Relaxed point defects in SrCa3O4 (Pm-3m)

Each is one defect in a periodic cell, named by the atoms that it adds and removes. Nearby atoms may have rearranged, and its site needn't be the most stable one. Unless it was free, the lattice is the bulk crystal's, which may come from another functional.

One interstitial H atom (Ca6HO8Sr2, net moment 1 μB), relaxed in r2SCAN with the lattice free:
17
Lattice="4.9233 4.9233 -0.0259 4.9233 -0.0259 4.9233 0.0259 -4.9233 -4.9233" pbc="T T T"
Sr 0.085 -4.868 -4.859
H 1.549 -3.404 -3.395
Ca 4.962 -2.454 -2.445
O 2.544 -2.41 -2.401
O 4.895 -0.059 -2.429
Ca 2.499 0.008 -2.445
Ca 2.499 -2.454 0.017
O 4.895 -2.438 -0.05
O 2.516 -0.059 -0.05
Sr 4.958 0.004 0.014
O 7.433 -0.028 -0.018
O 4.926 2.48 -0.018
O 4.926 -0.028 2.489
O 7.407 2.454 2.463
Ca 9.821 2.481 2.49
Ca 7.435 4.867 2.49
Ca 7.435 2.481 4.877
